Relaxed structures from a DFT study of these cases:
- tricarbonyl(1,3-cyclohexadiene)ruthenium adsorbed on a full inhibitor layer of 3-hexyne (bound by hexyne → C6H9* + ½ H2; 3.2 per nm²) on bare Ru(0001)
- the reaction Ru(chd)(CO)3 → Ru(chd)(CO)2* + CO* (Ru(chd)(CO)3 = tricarbonyl(1,3-cyclohexadiene)ruthenium) at a full inhibitor layer of 3-hexyne (bound by hexyne → C6H9* + ½ H2; 3.2 per nm²) on bare Ru(0001)
- the reaction Ru(chd)(CO)3 → C9H7O3Ru* + H* (by C-H scission; Ru(chd)(CO)3 = tricarbonyl(1,3-cyclohexadiene)ruthenium) at a full inhibitor layer of 3-hexyne (bound by hexyne → C6H9* + ½ H2; 3.2 per nm²) on bare Ru(0001)
- tricarbonyl(1,3-cyclohexadiene)ruthenium adsorbed on a full inhibitor layer of 3-hexyne (bound by hexyne → C6H9* + ½ H2; 3.2 per nm²), less one molecule per cell, on bare Ru(0001)
- the reaction Ru(chd)(CO)3 → Ru(chd)(CO)2* + CO* (Ru(chd)(CO)3 = tricarbonyl(1,3-cyclohexadiene)ruthenium) at a full inhibitor layer of 3-hexyne (bound by hexyne → C6H9* + ½ H2; 3.2 per nm²), less one molecule per cell, on bare Ru(0001)
- the reaction Ru(chd)(CO)3 → Ru(chd)(CO)3* (between the inhibitors; Ru(chd)(CO)3 = tricarbonyl(1,3-cyclohexadiene)ruthenium) at a full inhibitor layer of 3-hexyne (bound by hexyne → C6H9* + ½ H2; 3.2 per nm²), less one molecule per cell, on bare Ru(0001)
- the reaction Ru(chd)(CO)3 → C9H7O3Ru* + H* (by C-H scission; Ru(chd)(CO)3 = tricarbonyl(1,3-cyclohexadiene)ruthenium) at a full inhibitor layer of 3-hexyne (bound by hexyne → C6H9* + ½ H2; 3.2 per nm²), less one molecule per cell, on bare Ru(0001)

They can include metastable forms and reference structures, such as a clean host or a free molecule. Learned potentials proposed many of the starting structures, and made any amorphous part.

A slab (C33H44O3Ru101), relaxed in r2SCAN+rVV10 with the first 50 atoms held:
181
Lattice="13.485 0 0 -6.7425 11.6784 0 0 0 30" pbc="T T F"
Ru 0 1.557 6
Ru 2.697 1.557 6
Ru 5.394 1.557 6
Ru 8.091 1.557 6
Ru 10.788 1.557 6
Ru -1.349 3.893 6
Ru 1.348 3.893 6
Ru 4.045 3.893 6
Ru 6.742 3.893 6
Ru 9.439 3.893 6
Ru -2.697 6.229 6
Ru 0 6.229 6
Ru 2.697 6.229 6
Ru 5.394 6.229 6
Ru 8.091 6.229 6
Ru -4.046 8.564 6
Ru -1.349 8.564 6
Ru 1.348 8.564 6
Ru 4.045 8.564 6
Ru 6.742 8.564 6
Ru -5.394 10.9 6
Ru -2.697 10.9 6
Ru 0 10.9 6
Ru 2.697 10.9 6
Ru 5.394 10.9 6
Ru 1.348 0.779 8.126
Ru 4.045 0.779 8.126
Ru 6.742 0.779 8.126
Ru 9.439 0.779 8.126
Ru 12.136 0.779 8.126
Ru 0 3.114 8.126
Ru 2.697 3.114 8.126
Ru 5.394 3.114 8.126
Ru 8.091 3.114 8.126
Ru 10.788 3.114 8.126
Ru -1.349 5.45 8.126
Ru 1.348 5.45 8.126
Ru 4.045 5.45 8.126
Ru 6.742 5.45 8.126
Ru 9.439 5.45 8.126
Ru -2.697 7.786 8.126
Ru 0 7.786 8.126
Ru 2.697 7.786 8.126
Ru 5.394 7.786 8.126
Ru 8.091 7.786 8.126
Ru -4.046 10.121 8.126
Ru -1.349 10.121 8.126
Ru 1.348 10.121 8.126
Ru 4.045 10.121 8.126
Ru 6.742 10.121 8.126
Ru 2.686 1.539 10.234
Ru -0.002 1.564 10.233
Ru 5.393 1.568 10.247
Ru -1.346 3.908 10.248
Ru 1.35 3.907 10.229
Ru 4.046 3.881 10.217
Ru 6.754 3.879 10.23
Ru 9.446 3.871 10.249
Ru 2.704 6.228 10.244
Ru 5.378 6.224 10.222
Ru 8.088 6.238 10.195
Ru -4.045 8.55 10.235
Ru 1.35 8.554 10.24
Ru -5.411 10.905 10.228
Ru -2.692 10.903 10.196
Ru -0.012 10.912 10.219
Ru 8.106 1.556 10.257
Ru 10.788 1.556 10.25
Ru -0.01 6.232 10.273
Ru -2.7 6.256 10.254
Ru 6.773 8.549 10.284
Ru -1.348 8.555 10.264
Ru 4.044 8.566 10.258
Ru 2.706 10.92 10.254
Ru 5.397 10.886 10.252
Ru 1.359 0.746 12.274
Ru 6.717 0.738 12.32
Ru 4.057 0.817 12.34
Ru 2.642 3.059 12.324
Ru 5.428 3.088 12.322
Ru 10.809 3.095 12.347
Ru 4.025 5.434 12.317
Ru 6.785 5.438 12.284
Ru 9.453 5.409 12.317
Ru -1.343 5.489 12.335
Ru 1.341 5.452 12.277
Ru 2.706 7.743 12.342
Ru 5.38 7.751 12.325
Ru 1.293 10.126 12.324
Ru 6.742 10.139 12.302
Ru -4.047 10.16 12.326
Ru -1.341 10.18 12.254
Ru 12.129 0.745 12.387
Ru 9.47 0.807 12.449
Ru 0.05 3.156 12.36
Ru 8.05 3.186 12.432
Ru -2.62 7.829 12.419
Ru 0.035 7.792 12.362
Ru 4.083 10.111 12.4
Ru 8.07 7.787 12.555
C 7.978 1.559 13.713
C 3.992 3.712 13.787
C 2.564 9.489 13.802
C -1.029 2.144 13.872
C 4.124 2.316 13.905
C 1.463 8.606 13.877
C 11.113 1.814 14.038
C 6.824 6.843 13.968
C -4.957 9.141 14.031
C -3.574 9.071 13.973
C 10.132 5.454 14.157
C 3.963 4.995 14.418
C 0.068 2.748 14.535
O 5.841 7.424 14.464
H -1.535 9.341 14.474
O -2.24 5.381 14.627
Ru 8.139 5.422 14.601
C -2.403 8.693 14.617
C 3.585 10.022 14.615
H 0.936 2.1 14.655
H 1.835 5.307 14.652
H 4.917 5.33 14.805
H 6.713 9.998 14.773
H 3.491 11.082 14.808
O 7.734 1.354 14.882
H 3.989 0.52 15.069
H -0.06 7.769 15.119
H 1.758 0.017 15.178
C 4.295 1.561 15.211
C 2.775 5.457 15.202
C 0.829 8.39 15.236
C 7.702 9.695 15.155
H -0.019 4.785 15.317
H -0.024 10.398 15.296
H 5.373 1.518 15.409
H 2.871 6.52 15.409
H 9.711 1.105 15.544
C 10.678 1.597 15.478
H 6.222 3.486 15.474
H 4.063 8.16 15.591
C -0.113 3.754 15.651
H 12.116 0.001 15.768
C 4.113 9.228 15.777
H 10.526 2.599 15.898
H -3.202 7.213 15.922
H 1.517 7.805 15.853
C -2.45 7.988 15.942
H 7.488 8.878 15.854
C 0.509 9.703 15.949
C -5.135 10.866 15.877
C 6.768 4.284 15.963
H 5.145 9.469 16.025
H 8.601 3.068 16.05
H -1.103 3.672 16.102
H 2.491 2.262 16.195
C 8.142 4.028 16.227
H 2.668 4.924 16.157
H -1.509 7.514 16.213
C 11.712 0.849 16.323
H 1.423 10.215 16.252
H -4.157 10.593 16.28
C 3.559 2.165 16.4
H 0.635 3.582 16.429
H 12.552 1.484 16.599
H 3.949 3.154 16.642
C 8.873 5.173 16.647
H 4.987 5.265 16.736
C 8.133 6.382 16.664
H 6.184 7.245 16.745
H -2.705 8.705 16.732
H 3.508 9.461 16.664
H -5.764 11.216 16.698
H 9.947 5.138 16.785
H 8.692 7.301 16.778
H -0.093 9.522 16.842
C 6.029 5.104 17.005
H 11.253 0.473 17.24
C 6.738 6.436 17.223
H 3.677 1.528 17.279
H 6.018 4.519 17.934
H 6.801 6.688 18.29

A slab (C33H44O3Ru101), relaxed in r2SCAN+rVV10 with the first 50 atoms held:
181
Lattice="13.485 0 0 -6.7425 11.6784 0 0 0 30" pbc="T T F"
Ru 0 1.557 6
Ru 2.697 1.557 6
Ru 5.394 1.557 6
Ru 8.091 1.557 6
Ru 10.788 1.557 6
Ru -1.349 3.893 6
Ru 1.348 3.893 6
Ru 4.045 3.893 6
Ru 6.742 3.893 6
Ru 9.439 3.893 6
Ru -2.697 6.229 6
Ru 0 6.229 6
Ru 2.697 6.229 6
Ru 5.394 6.229 6
Ru 8.091 6.229 6
Ru -4.046 8.564 6
Ru -1.349 8.564 6
Ru 1.348 8.564 6
Ru 4.045 8.564 6
Ru 6.742 8.564 6
Ru -5.394 10.9 6
Ru -2.697 10.9 6
Ru 0 10.9 6
Ru 2.697 10.9 6
Ru 5.394 10.9 6
Ru 1.348 0.779 8.126
Ru 4.045 0.779 8.126
Ru 6.742 0.779 8.126
Ru 9.439 0.779 8.126
Ru 12.136 0.779 8.126
Ru 0 3.114 8.126
Ru 2.697 3.114 8.126
Ru 5.394 3.114 8.126
Ru 8.091 3.114 8.126
Ru 10.788 3.114 8.126
Ru -1.349 5.45 8.126
Ru 1.348 5.45 8.126
Ru 4.045 5.45 8.126
Ru 6.742 5.45 8.126
Ru 9.439 5.45 8.126
Ru -2.697 7.786 8.126
Ru 0 7.786 8.126
Ru 2.697 7.786 8.126
Ru 5.394 7.786 8.126
Ru 8.091 7.786 8.126
Ru -4.046 10.121 8.126
Ru -1.349 10.121 8.126
Ru 1.348 10.121 8.126
Ru 4.045 10.121 8.126
Ru 6.742 10.121 8.126
Ru 2.689 1.551 10.246
Ru 8.096 1.562 10.249
Ru 10.79 1.554 10.229
Ru -1.356 3.892 10.241
Ru 1.335 3.899 10.23
Ru 4.044 3.881 10.218
Ru 9.438 3.906 10.234
Ru 2.706 6.211 10.237
Ru 5.384 6.221 10.245
Ru -4.047 8.562 10.216
Ru -1.326 8.579 10.243
Ru 1.353 8.565 10.231
Ru 4.037 8.559 10.237
Ru -2.704 10.891 10.233
Ru -0.001 10.921 10.243
Ru 5.392 10.893 10.236
Ru -0.015 1.55 10.252
Ru 5.389 1.563 10.26
Ru 6.747 3.898 10.251
Ru -2.692 6.239 10.263
Ru -0.003 6.245 10.256
Ru 8.1 6.237 10.264
Ru 6.74 8.566 10.25
Ru -5.385 10.89 10.256
Ru 2.696 10.915 10.255
Ru 1.35 0.746 12.291
Ru 6.814 0.769 12.298
Ru 2.608 3.06 12.331
Ru 8.092 3.132 12.308
Ru 10.738 3.202 12.34
Ru -1.315 5.466 12.297
Ru 1.318 5.45 12.272
Ru 6.749 5.473 12.323
Ru 2.688 7.715 12.34
Ru 5.423 7.76 12.29
Ru 6.715 10.138 12.287
Ru -1.34 10.174 12.278
Ru 12.142 0.725 12.386
Ru 4.042 0.832 12.353
Ru 9.433 0.828 12.368
Ru 0.005 3.141 12.384
Ru 5.453 3.059 12.416
Ru 4.029 5.462 12.359
Ru 9.472 5.521 12.385
Ru -2.596 7.771 12.353
Ru -0.008 7.797 12.367
Ru 8.009 7.758 12.368
Ru -4.043 10.148 12.371
Ru 4.077 10.091 12.389
Ru 1.299 10.176 12.37
H 6.777 3.898 13.387
C 3.979 3.745 13.744
C 12.16 2.215 13.823
C -4.05 8.488 13.752
C 2.635 9.288 13.771
C 10.83 1.733 13.876
C 3.963 2.32 13.921
C -3.961 7.071 13.915
C 1.396 8.592 13.864
C -0.347 2.956 14.55
C 3.92 4.98 14.47
C -4.063 9.721 14.498
C 3.733 9.768 14.539
H 1.784 5.17 14.69
H 4.809 7.901 14.775
H 7.294 9.816 14.798
H -1.618 4.655 14.858
H 4.857 5.297 14.931
H 0.481 2.383 14.967
H -3.118 9.986 14.969
H 3.575 10.726 15.019
H -1.779 11.618 14.98
H 9.304 0.841 15.119
H 7.253 5.674 15.051
H -0.908 9.568 15.082
C 10.168 1.509 15.229
C 3.892 1.774 15.338
C 2.701 5.33 15.275
H 9.67 5.44 15.319
C 9.682 6.535 15.328
H -1.676 6.89 15.349
H 0.301 7.402 15.291
C 0.852 8.344 15.264
C 4.571 8.811 15.344
C -5.269 10.097 15.321
C -0.801 4.135 15.371
H 2.922 1.279 15.455
H 9.747 2.476 15.53
H 0.001 4.853 15.543
H -5.31 11.174 15.505
H 5.987 1.236 15.555
H 5.98 3.39 15.594
H 2.726 6.377 15.577
C 4.998 0.784 15.671
H 5.508 9.276 15.654
C -0.034 9.488 15.734
H 0.501 10.44 15.684
H 11.743 0.183 15.934
H 7.682 3.401 15.932
H 8.817 6.852 15.917
H 1.7 8.238 15.949
H 3.907 2.611 16.049
C 6.786 5.326 15.966
C -2.536 7.045 16.002
C 6.735 3.865 16.235
H 2.616 4.712 16.181
H -2.61 8.114 16.206
C 11.12 0.997 16.31
H 4.044 8.493 16.256
H -5.265 9.587 16.297
H -1.179 3.823 16.353
H 11.788 1.788 16.65
H 4.899 0.41 16.694
H 6.444 7.287 16.698
H -0.375 9.324 16.759
C 6.34 6.226 16.894
H -2.361 6.523 16.945
H 10.56 0.637 17.176
C 6.448 3.604 17.696
H 6.517 2.573 18.027
O 10.247 3.974 18.012
C 5.593 5.831 18.07
C 9.263 4.486 18.314
C 5.552 4.455 18.394
H 4.988 6.553 18.601
Ru 7.579 5.186 18.881
H 4.963 4.105 19.232
C 8.183 6.889 19.495
O 8.546 7.915 19.857
C 7.574 4.454 20.611
O 7.69 4.044 21.678

A slab (C33H44O3Ru101), relaxed in r2SCAN+rVV10 with the first 50 atoms held:
181
Lattice="13.485 0 0 -6.7425 11.6784 0 0 0 30" pbc="T T F"
Ru 0 1.557 6
Ru 2.697 1.557 6
Ru 5.394 1.557 6
Ru 8.091 1.557 6
Ru 10.788 1.557 6
Ru -1.349 3.893 6
Ru 1.348 3.893 6
Ru 4.045 3.893 6
Ru 6.742 3.893 6
Ru 9.439 3.893 6
Ru -2.697 6.229 6
Ru 0 6.229 6
Ru 2.697 6.229 6
Ru 5.394 6.229 6
Ru 8.091 6.229 6
Ru -4.046 8.564 6
Ru -1.349 8.564 6
Ru 1.348 8.564 6
Ru 4.045 8.564 6
Ru 6.742 8.564 6
Ru -5.394 10.9 6
Ru -2.697 10.9 6
Ru 0 10.9 6
Ru 2.697 10.9 6
Ru 5.394 10.9 6
Ru 1.348 0.779 8.126
Ru 4.045 0.779 8.126
Ru 6.742 0.779 8.126
Ru 9.439 0.779 8.126
Ru 12.136 0.779 8.126
Ru 0 3.114 8.126
Ru 2.697 3.114 8.126
Ru 5.394 3.114 8.126
Ru 8.091 3.114 8.126
Ru 10.788 3.114 8.126
Ru -1.349 5.45 8.126
Ru 1.348 5.45 8.126
Ru 4.045 5.45 8.126
Ru 6.742 5.45 8.126
Ru 9.439 5.45 8.126
Ru -2.697 7.786 8.126
Ru 0 7.786 8.126
Ru 2.697 7.786 8.126
Ru 5.394 7.786 8.126
Ru 8.091 7.786 8.126
Ru -4.046 10.121 8.126
Ru -1.349 10.121 8.126
Ru 1.348 10.121 8.126
Ru 4.045 10.121 8.126
Ru 6.742 10.121 8.126
Ru 10.788 1.548 10.224
Ru -1.349 3.895 10.246
Ru 1.342 3.898 10.238
Ru 4.046 3.881 10.219
Ru 6.752 3.9 10.238
Ru 9.446 3.902 10.244
Ru 2.707 6.209 10.241
Ru -4.045 8.561 10.216
Ru -1.328 8.577 10.247
Ru 1.354 8.562 10.232
Ru 4.034 8.558 10.24
Ru 6.738 8.567 10.245
Ru -2.705 10.894 10.234
Ru -0.005 10.917 10.24
Ru 5.392 10.888 10.226
Ru -0.018 1.555 10.253
Ru 2.69 1.557 10.254
Ru 5.39 1.559 10.26
Ru 8.098 1.565 10.255
Ru -2.692 6.238 10.256
Ru -0.002 6.242 10.252
Ru 5.382 6.221 10.25
Ru 8.096 6.242 10.258
Ru -5.387 10.892 10.257
Ru 2.696 10.917 10.255
Ru 1.35 0.748 12.292
Ru 6.806 0.773 12.299
Ru 8.052 3.145 12.293
Ru 1.313 5.448 12.276
Ru 6.753 5.45 12.291
Ru -1.301 5.472 12.308
Ru 2.686 7.713 12.346
Ru 5.427 7.766 12.292
Ru 6.717 10.135 12.285
Ru -1.338 10.177 12.28
Ru 12.124 0.728 12.385
Ru 4.051 0.836 12.357
Ru 9.427 0.823 12.36
Ru 0.021 3.133 12.39
Ru 2.622 3.067 12.353
Ru 5.498 3.068 12.365
Ru 10.761 3.168 12.365
Ru 4.048 5.455 12.369
Ru 9.421 5.533 12.4
Ru -2.598 7.782 12.36
Ru -0.015 7.792 12.367
Ru 8.013 7.761 12.367
Ru 4.075 10.093 12.39
Ru -4.047 10.153 12.371
Ru 1.297 10.17 12.361
H 10.729 4.647 13.389
C 4.074 3.757 13.745
C -4.002 8.515 13.758
C 2.621 9.297 13.781
C 10.871 1.776 13.917
C 12.251 2.055 13.903
C 4.052 2.334 13.899
C -4.048 7.095 13.908
C 1.386 8.601 13.86
C 4.059 4.981 14.495
C -4.024 9.744 14.507
C 3.715 9.799 14.541
C -0.221 2.782 14.577
H 0.681 2.225 14.83
H 1.939 5.114 14.838
H 4.8 7.946 14.816
H 7.341 9.783 14.848
H 5.018 5.268 14.919
H -3.07 10.039 14.946
H 5.876 0.526 14.986
H 9.254 0.864 15.025
H 3.554 10.767 14.999
H -0.784 9.812 15.112
C 10.091 1.554 15.202
H 0.117 7.48 15.2
C 0.79 8.34 15.236
C 4.12 1.751 15.301
H 9.368 5.448 15.299
H -1.801 6.492 15.301
C 9.534 6.53 15.312
C -5.223 10.106 15.345
H 3.446 0.893 15.372
H 9.609 2.512 15.438
H -1.649 4.146 15.431
H -0.014 4.792 15.372
C 2.879 5.341 15.353
C 4.555 8.865 15.368
C -0.596 3.883 15.539
H -5.294 11.187 15.498
H 6.239 2.148 15.559
H 2.885 6.406 15.589
C 5.537 1.315 15.665
H 5.487 9.341 15.674
C 0.05 9.557 15.774
H 0.71 10.427 15.817
C -2.604 6.85 15.948
H 8.728 6.965 15.911
H 1.606 8.077 15.918
H 3.77 2.506 16.017
H 7.061 4.832 16.017
H 11.592 0.256 16.097
H -2.481 7.927 16.075
H 2.888 4.782 16.301
H 4.025 8.563 16.283
H -5.18 9.63 16.336
C 10.942 1.087 16.381
H 6.683 7.302 16.376
H -0.426 3.573 16.576
H 5.579 0.934 16.689
H 11.578 1.893 16.743
H -0.344 9.363 16.775
C 6.5 5.192 16.872
H -2.504 6.372 16.925
C 6.278 6.572 17.067
H 10.307 0.765 17.208
H 6.032 3.203 17.608
C 5.785 4.252 17.715
O 9.919 3.986 18.247
H 3.532 6.365 18.277
C 5.617 6.934 18.279
C 9.057 4.72 18.447
C 4.759 4.627 18.529
H 5.538 7.993 18.5
C 8.683 7.445 18.628
O -4.078 8.34 18.632
Ru 7.593 5.927 18.69
C 4.474 6.07 18.771
H 4.201 3.877 19.076
H 4.308 6.241 19.839
C 7.383 5.852 20.595
O 7.264 5.904 21.736

A slab (C33H44O3Ru101, net moment 1 μB), relaxed in r2SCAN+rVV10 with the first 50 atoms held:
181
Lattice="13.485 0 0 -6.7425 11.6784 0 0 0 30" pbc="T T F"
Ru 0 1.557 6
Ru 2.697 1.557 6
Ru 5.394 1.557 6
Ru 8.091 1.557 6
Ru 10.788 1.557 6
Ru -1.349 3.893 6
Ru 1.348 3.893 6
Ru 4.045 3.893 6
Ru 6.742 3.893 6
Ru 9.439 3.893 6
Ru -2.697 6.229 6
Ru 0 6.229 6
Ru 2.697 6.229 6
Ru 5.394 6.229 6
Ru 8.091 6.229 6
Ru -4.046 8.564 6
Ru -1.349 8.564 6
Ru 1.348 8.564 6
Ru 4.045 8.564 6
Ru 6.742 8.564 6
Ru -5.394 10.9 6
Ru -2.697 10.9 6
Ru 0 10.9 6
Ru 2.697 10.9 6
Ru 5.394 10.9 6
Ru 1.348 0.779 8.126
Ru 4.045 0.779 8.126
Ru 6.742 0.779 8.126
Ru 9.439 0.779 8.126
Ru 12.136 0.779 8.126
Ru 0 3.114 8.126
Ru 2.697 3.114 8.126
Ru 5.394 3.114 8.126
Ru 8.091 3.114 8.126
Ru 10.788 3.114 8.126
Ru -1.349 5.45 8.126
Ru 1.348 5.45 8.126
Ru 4.045 5.45 8.126
Ru 6.742 5.45 8.126
Ru 9.439 5.45 8.126
Ru -2.697 7.786 8.126
Ru 0 7.786 8.126
Ru 2.697 7.786 8.126
Ru 5.394 7.786 8.126
Ru 8.091 7.786 8.126
Ru -4.046 10.121 8.126
Ru -1.349 10.121 8.126
Ru 1.348 10.121 8.126
Ru 4.045 10.121 8.126
Ru 6.742 10.121 8.126
Ru 2.69 1.551 10.246
Ru 8.096 1.561 10.25
Ru 10.789 1.554 10.229
Ru -1.356 3.892 10.24
Ru 1.335 3.899 10.23
Ru 4.045 3.881 10.218
Ru 6.747 3.898 10.25
Ru 9.438 3.905 10.234
Ru 2.706 6.21 10.237
Ru 5.384 6.221 10.245
Ru -4.047 8.562 10.216
Ru -1.327 8.578 10.243
Ru 1.353 8.565 10.231
Ru 4.036 8.56 10.237
Ru 6.74 8.566 10.25
Ru -2.704 10.892 10.234
Ru -0.001 10.921 10.244
Ru 5.392 10.892 10.236
Ru -0.015 1.55 10.252
Ru 5.39 1.563 10.261
Ru -2.692 6.238 10.263
Ru -0.003 6.244 10.257
Ru 8.1 6.237 10.264
Ru -5.384 10.889 10.256
Ru 2.696 10.914 10.255
Ru 1.351 0.746 12.291
Ru 6.813 0.769 12.299
Ru 2.608 3.06 12.331
Ru 8.09 3.133 12.308
Ru 10.739 3.201 12.339
Ru 1.319 5.45 12.272
Ru -1.316 5.465 12.297
Ru 6.751 5.472 12.32
Ru 2.686 7.715 12.339
Ru 5.424 7.76 12.289
Ru 6.716 10.137 12.287
Ru -1.34 10.174 12.279
Ru 12.142 0.725 12.386
Ru 4.043 0.833 12.353
Ru 9.433 0.827 12.368
Ru 0.005 3.14 12.383
Ru 5.455 3.061 12.42
Ru 4.03 5.462 12.359
Ru 9.471 5.52 12.384
Ru -2.597 7.77 12.355
Ru -0.009 7.797 12.366
Ru 8.009 7.757 12.367
Ru -4.043 10.148 12.371
Ru 4.077 10.09 12.39
Ru 1.3 10.176 12.37
H 6.778 3.899 13.397
C 3.978 3.75 13.746
C 12.161 2.211 13.825
C -4.05 8.487 13.752
C 2.638 9.283 13.774
C 10.83 1.735 13.876
C 3.96 2.325 13.921
C -3.971 7.07 13.913
C 1.396 8.595 13.865
C -0.345 2.953 14.549
C 3.916 4.984 14.473
C -4.065 9.72 14.498
C 3.74 9.757 14.54
H 1.776 5.183 14.668
H 4.817 7.886 14.768
H 7.291 9.821 14.792
H -1.627 4.641 14.869
H 4.845 5.299 14.949
H 0.485 2.381 14.964
H -3.121 9.988 14.969
H 3.587 10.714 15.024
H -1.767 11.628 14.983
H 9.303 0.829 15.108
H 7.119 5.739 15.122
H -0.918 9.567 15.073
C 10.159 1.506 15.223
C 3.888 1.776 15.336
C 2.688 5.335 15.264
H 9.647 5.429 15.306
C 9.659 6.524 15.323
H 0.291 7.402 15.283
C 0.843 8.344 15.261
C 4.578 8.795 15.34
C -5.272 10.097 15.318
H 2.922 1.271 15.448
C -0.795 4.133 15.369
H -1.696 6.873 15.366
H 9.725 2.469 15.521
H 0.003 4.86 15.522
H -5.311 11.173 15.506
H 5.987 1.257 15.556
H 2.715 6.379 15.574
C 5.003 0.795 15.672
H 5.941 3.418 15.7
H 5.514 9.257 15.653
C -0.045 9.486 15.729
H 0.488 10.439 15.684
H 11.731 0.186 15.945
H 8.788 6.836 15.906
H 3.892 2.611 16.049
H 7.654 3.462 15.973
C -2.564 7.033 16.008
H 1.688 8.236 15.95
C 6.723 5.368 16.062
H 2.589 4.71 16.164
H -2.638 8.102 16.209
H 4.05 8.471 16.249
C 11.108 1.004 16.312
C 6.71 3.904 16.315
H -5.273 9.584 16.292
H -1.151 3.825 16.36
H 11.774 1.798 16.646
H 4.906 0.423 16.695
H -0.392 9.32 16.751
H 6.447 7.314 16.882
H -2.401 6.513 16.955
C 6.35 6.246 17.053
H 10.545 0.653 17.179
C 6.488 3.615 17.784
O 10.268 4.001 17.947
H 6.567 2.576 18.086
C 5.635 5.825 18.236
C 9.297 4.501 18.306
C 5.603 4.444 18.532
H 5.056 6.538 18.807
Ru 7.636 5.152 18.984
H 5.028 4.072 19.371
C 8.232 6.827 19.676
O 8.586 7.849 20.059
C 7.692 4.319 20.678
O 7.826 3.847 21.716
